Relaxed point defects in LaAlO3 (Imma)

Each is one defect in a periodic cell, named by the atoms that it adds and removes. Nearby atoms may have rearranged, and its site needn't be the most stable one. Unless it was free, the lattice is the bulk crystal's, which may come from another functional.

One O vacancy (Al16La16O47, charge +2), relaxed in r2SCAN:
79
Lattice="10.7199 0 0 5.3599 -7.5717 5.3744 5.3599 -7.5717 -5.3744" pbc="T T T"
Al 5.368 -7.572 -5.366
O 6.697 -7.695 -4.029
O 9.378 -7.678 -4.032
O 12.056 -7.676 -4.028
O 14.733 -7.679 -4.036
O 8.028 -5.677 -2.853
O 13.381 -5.68 -2.831
La 10.705 -9.479 -2.725
La 16.09 -9.449 -2.704
Al 8.03 -7.572 -2.697
Al 13.409 -7.573 -2.674
La 5.377 -5.701 -2.701
La 10.707 -5.655 -2.726
O 13.393 -9.466 -2.551
O 8.053 -9.465 -2.52
O 9.383 -11.479 -1.352
O 12.051 -11.463 -1.355
O 14.763 -7.458 -1.37
O 9.354 -7.441 -1.378
O 4.03 -3.884 -1.356
O 12.046 -3.894 -1.354
O 14.726 -11.458 -1.33
O 17.428 -11.466 -1.337
O 6.703 -7.459 -1.339
O 6.704 -3.892 -1.336
O 9.372 -3.905 -1.334
O 12.109 -7.477 -1.205
O 10.705 -1.894 -0.169
La 13.447 -9.55 -0.057
O 16.081 -9.464 -0.149
O 10.798 -9.409 -0.077
Al 10.59 -7.558 -0.132
La 13.446 -5.617 -0.056
O 5.364 -1.894 -0.136
La 13.381 -13.273 0.011
La 18.773 -13.226 0.039
Al 10.73 -11.356 0.011
Al 16.087 -11.356 0.004
La 8.004 -9.483 -0.005
Al 16.064 -7.574 -0.011
La 7.995 -5.655 -0.018
Al 5.362 -3.787 0.009
Al 10.731 -3.792 0.012
La 2.665 -1.877 0.014
La 8.05 -1.912 0.041
O 16.096 -13.251 0.143
O 10.73 -13.249 0.164
O 5.363 -5.683 0.171
O 10.809 -5.745 0.235
O 9.363 -11.254 1.326
O 12.061 -11.259 1.342
O 17.42 -11.248 1.342
O 6.698 -7.692 1.344
O 14.597 -7.69 1.295
O 4.02 -3.688 1.347
O 6.7 -3.678 1.342
O 9.381 -3.688 1.343
O 12.061 -3.642 1.341
O 14.757 -11.252 1.364
O 9.519 -7.692 1.388
O 13.304 -5.747 2.448
O 8.036 -5.684 2.514
Al 13.388 -11.355 2.676
Al 18.751 -11.357 2.682
La 10.669 -9.551 2.741
La 16.116 -9.481 2.692
Al 8.055 -7.574 2.698
La 5.406 -5.658 2.704
La 10.673 -5.616 2.742
Al 8.036 -3.788 2.678
Al 13.387 -3.792 2.674
O 8.037 -9.464 2.834
O 13.317 -9.408 2.763
Al 13.529 -7.558 2.818
O 12.015 -7.477 3.899
O 6.7 -7.46 4.03
O 9.361 -7.458 4.05
O 14.769 -7.439 4.06
Al 10.709 -7.573 5.361

One O vacancy (Al16La16O47), relaxed in r2SCAN:
79
Lattice="10.7199 0 0 5.3599 -7.5717 5.3744 5.3599 -7.5717 -5.3744" pbc="T T T"
O 6.693 -7.665 -4.037
O 9.381 -7.712 -4.029
O 12.06 -7.712 -4.029
O 14.746 -7.664 -4.038
O 8.059 -5.677 -2.86
O 13.379 -5.678 -2.859
La 10.72 -9.462 -2.695
La 16.079 -9.456 -2.688
Al 8.043 -7.564 -2.682
Al 13.397 -7.564 -2.682
La 5.359 -5.681 -2.714
La 10.721 -5.678 -2.681
Al 8.044 -3.791 -2.681
Al 13.397 -3.791 -2.681
O 8.03 -9.457 -2.503
O 13.413 -9.457 -2.504
O 9.384 -11.489 -1.344
O 12.056 -11.485 -1.344
O 14.739 -11.483 -1.345
O 17.42 -11.483 -1.346
O 6.701 -7.432 -1.342
O 9.382 -7.444 -1.34
O 12.058 -7.447 -1.339
O 14.74 -7.432 -1.343
O 4.02 -3.924 -1.342
O 6.7 -3.923 -1.343
O 9.383 -3.912 -1.34
O 12.058 -3.91 -1.339
O 10.719 -9.464 -0.177
O 16.079 -9.462 -0.192
O 5.36 -1.894 -0.192
O 10.719 -1.892 -0.177
La 13.383 -13.248 0.005
La 18.775 -13.249 0.006
Al 16.08 -11.359 -0.002
Al 10.72 -11.337 -0.009
La 8.034 -9.469 0.005
La 13.404 -9.469 0.006
Al 5.36 -7.565 0.002
Al 10.719 -7.57 0.006
La 8.035 -5.675 -0.008
La 13.403 -5.679 -0.007
Al 5.36 -3.791 0.002
Al 10.72 -3.787 0.006
La 2.684 -1.887 0.01
La 8.035 -1.888 0.007
Al 10.72 -0.02 -0.01
O 16.081 -13.25 0.182
O 5.361 -5.677 0.208
O 10.721 -5.679 0.193
O 9.387 -11.263 1.339
O 12.054 -11.259 1.339
O 14.74 -11.215 1.345
O 17.42 -11.215 1.345
O 6.703 -7.717 1.344
O 9.38 -7.708 1.345
O 12.059 -7.71 1.345
O 14.737 -7.716 1.343
O 4.017 -3.64 1.345
O 6.703 -3.639 1.344
O 9.381 -3.649 1.344
O 12.059 -3.647 1.345
O 8.039 -5.677 2.497
O 13.399 -5.678 2.496
La 10.717 -9.47 2.685
La 16.082 -9.462 2.678
Al 8.044 -7.571 2.684
Al 13.396 -7.572 2.683
La 5.359 -5.676 2.705
La 10.72 -5.681 2.699
Al 8.045 -3.784 2.683
Al 13.395 -3.785 2.684
O 8.051 -9.47 2.873
O 13.391 -9.47 2.873
O 6.695 -7.437 4.03
O 9.379 -7.443 4.029
O 12.061 -7.445 4.029
O 14.745 -7.436 4.03
Al 10.72 -7.569 5.372

One O vacancy (Al16La16O47, charge +1, atomic moments summing to 0.4 μB), relaxed in r2SCAN:
79
Lattice="10.7199 0 0 5.3599 -7.5717 5.3744 5.3599 -7.5717 -5.3744" pbc="T T T"
O 6.689 -7.713 -4.033
O 9.37 -7.688 -4.04
O 12.05 -7.706 -4.03
O 14.73 -7.688 -4.039
O 8.014 -5.68 -2.873
O 13.371 -5.682 -2.859
La 10.709 -9.478 -2.717
La 16.078 -9.459 -2.701
Al 8.027 -7.574 -2.698
Al 13.399 -7.575 -2.687
La 5.361 -5.689 -2.693
La 10.711 -5.666 -2.711
O 8.054 -9.466 -2.511
O 13.406 -9.468 -2.524
O 12.048 -11.47 -1.354
O 9.361 -7.428 -1.371
O 14.744 -7.439 -1.359
O 4.019 -3.913 -1.353
O 12.047 -3.9 -1.355
O 9.374 -11.498 -1.35
O 14.727 -11.487 -1.339
O 17.418 -11.471 -1.345
O 6.696 -7.457 -1.344
O 12.076 -7.469 -1.284
O 6.697 -3.898 -1.347
O 9.369 -3.923 -1.341
O 16.06 -9.465 -0.173
O 5.345 -1.896 -0.17
O 10.696 -1.895 -0.185
O 10.737 -9.438 -0.143
Al 10.634 -7.563 -0.088
La 13.388 -13.26 -0.004
La 18.759 -13.237 0.017
Al 10.718 -11.36 0.001
Al 16.076 -11.358 -0.004
La 8.015 -9.476 -0.001
La 13.41 -9.499 -0.021
Al 16.067 -7.573 -0.01
La 8.008 -5.667 -0.013
La 13.414 -5.655 -0.031
Al 5.354 -3.788 -0.003
Al 10.721 -3.789 0
La 2.67 -1.89 0.003
La 8.041 -1.905 0.022
Al 10.719 -0.002 0
O 10.734 -13.251 0.177
O 16.098 -13.254 0.163
O 5.37 -5.682 0.176
O 10.77 -5.713 0.201
O 9.368 -11.246 1.332
O 12.056 -11.228 1.337
O 17.417 -11.226 1.337
O 6.69 -7.71 1.344
O 14.666 -7.687 1.318
O 4.016 -3.682 1.344
O 6.698 -3.656 1.337
O 9.378 -3.682 1.34
O 12.056 -3.643 1.337
O 14.745 -11.247 1.352
O 9.435 -7.687 1.353
O 8.02 -5.683 2.502
O 13.336 -5.714 2.478
Al 13.39 -11.36 2.677
Al 18.753 -11.358 2.683
La 10.698 -9.497 2.698
La 16.094 -9.477 2.681
Al 8.041 -7.573 2.689
La 5.383 -5.667 2.693
La 10.696 -5.656 2.709
Al 8.036 -3.788 2.682
Al 13.388 -3.789 2.678
O 13.371 -9.438 2.821
Al 13.473 -7.564 2.764
O 8.049 -9.464 2.851
O 6.701 -7.456 4.031
O 12.041 -7.468 3.972
O 9.372 -7.439 4.03
O 14.754 -7.427 4.038
Al 10.71 -7.576 5.365
